Relaxed structures: Fm-3m HfO2(111) on P63/mmc K3Bi(0001)

3 cells of HfO2(111) on 1 of K3Bi(0001), with [11-2] along [11-20]; the film is strained by −0.7% and −0.7% in the plane and +1.0% along its normal. The learned potential PET-MAD placed the film on the substrate, for up to three pairs of terminations. DFT then relaxed up to 6 Å on each side of the interface, with the rest of the substrate held and the rest of the film rigid, and the same atoms of each slab alone.

The interface (5 Bi, 21 Hf, 15 K and 42 O atoms), relaxed in r2SCAN+rVV10:
83
Lattice="6.1286 0 0 -3.0643 5.3075 0 0 0 61.44" pbc="T T F"
K 0.005 3.541 6.965
Bi 3.071 1.774 8.732
K 0.007 0.003 8.805
K -0.004 3.537 10.612
K 3.064 1.769 12.416
K 0 0 14.23
Bi 0 3.538 14.23
K 3.064 1.769 16.045
K 0 3.538 17.844
K 0 0 19.659
Bi 3.064 1.769 19.659
K 0 3.538 21.474
K 3.064 1.769 23.272
K 0 0 25.087
Bi 0 3.538 25.087
K 3.064 1.769 26.902
K -0.001 3.54 28.805
Bi 3.055 1.776 30.687
K 6.12 0.006 30.761
K -0.012 3.544 32.588
O -1.002 1.806 35.198
O 1.982 3.556 35.199
O -1.026 5.264 35.198
Hf 4.069 0.002 36.023
Hf 1.005 1.774 36.023
Hf 4.072 3.542 36.022
O 3.048 1.772 36.737
O 6.113 0.004 36.75
O -0.015 3.542 36.784
O 4.073 0.014 38.167
O 1.014 1.765 38.167
O 4.06 3.539 38.167
Hf 6.114 0.004 38.926
Hf 3.049 1.773 38.926
Hf -0.015 3.542 38.931
O 5.095 1.776 39.662
O 2.023 3.543 39.662
O -1.035 5.306 39.662
O 6.114 0.004 41.133
O 3.049 1.773 41.133
O -0.015 3.542 41.133
Hf 2.028 0.004 41.874
Hf 5.092 1.773 41.874
Hf 2.028 3.542 41.874
O 4.071 0.003 42.615
O 1.006 1.772 42.615
O 4.071 3.542 42.615
O 2.028 0.004 44.07
O 5.092 1.773 44.07
O 2.028 3.542 44.07
Hf 4.071 0.004 44.811
Hf 1.007 1.773 44.811
Hf 4.071 3.542 44.811
O 6.114 0.003 45.551
O 3.049 1.772 45.551
O -0.015 3.542 45.551
O 4.071 0.004 47.006
O 1.006 1.773 47.006
O 4.071 3.542 47.006
Hf 6.114 0.004 47.748
Hf 3.05 1.773 47.748
Hf -0.015 3.542 47.748
O 2.028 0.003 48.488
O 5.092 1.772 48.488
O 2.028 3.542 48.488
O 6.114 0.002 49.954
O 3.05 1.771 49.954
O -0.014 3.54 49.954
Hf 2.024 0.002 50.694
Hf 5.088 1.771 50.694
Hf 2.024 3.54 50.694
O 4.072 0.002 51.447
O 1.007 1.771 51.447
O 4.072 3.54 51.447
O 2.03 0.001 52.849
O 5.094 1.771 52.849
O 2.03 3.54 52.849
Hf 1.005 1.767 53.593
Hf 4.069 3.536 53.593
Hf 1.005 5.306 53.593
O 6.115 0.003 54.404
O 3.051 1.772 54.404
O -0.013 3.541 54.404

The strained slab of Fm-3m HfO2(111) alone (21 Hf and 42 O atoms), relaxed in r2SCAN+rVV10:
63
Lattice="6.1286 0 0 -3.0643 5.3075 0 0 0 33.6" pbc="T T F"
O 2.028 0.005 7.208
O 5.092 1.775 7.208
O 2.028 3.544 7.208
Hf 4.07 0.005 8.012
Hf 1.005 1.775 8.012
Hf 4.07 3.544 8.012
O 6.113 0.006 8.757
O 3.049 1.775 8.757
O -0.015 3.544 8.757
O 4.07 0.005 10.161
O 1.006 1.775 10.161
O 4.07 3.544 10.161
Hf 6.113 0.005 10.911
Hf 3.049 1.775 10.911
Hf -0.016 3.544 10.911
O 2.028 0.005 11.655
O 5.092 1.775 11.655
O 2.027 3.544 11.655
O 6.113 0.006 13.122
O 3.049 1.775 13.122
O -0.015 3.544 13.122
Hf 2.028 0.006 13.864
Hf 5.092 1.775 13.864
Hf 2.028 3.544 13.864
O 4.071 0.005 14.604
O 1.006 1.775 14.604
O 4.071 3.544 14.604
O 2.028 0.006 16.059
O 5.092 1.775 16.059
O 2.028 3.544 16.059
Hf 4.071 0.006 16.8
Hf 1.006 1.775 16.8
Hf 4.071 3.544 16.8
O 6.113 0.005 17.541
O 3.049 1.775 17.541
O -0.015 3.544 17.541
O 4.07 0.006 18.996
O 1.006 1.775 18.996
O 4.07 3.544 18.996
Hf 6.114 0.006 19.737
Hf 3.049 1.775 19.737
Hf -0.015 3.544 19.737
O 2.028 0.005 20.477
O 5.092 1.775 20.477
O 2.028 3.544 20.477
O 6.114 0.004 21.943
O 3.05 1.773 21.943
O -0.015 3.542 21.943
Hf 2.024 0.004 22.684
Hf 5.088 1.773 22.684
Hf 2.024 3.542 22.684
O 4.072 0.004 23.436
O 1.007 1.773 23.436
O 4.072 3.542 23.436
O 2.029 0.004 24.838
O 5.094 1.773 24.838
O 2.029 3.542 24.838
Hf 4.069 0 25.582
Hf 1.005 1.769 25.582
Hf 4.069 3.538 25.582
O 6.115 0.005 26.393
O 3.051 1.774 26.393
O -0.013 3.543 26.393
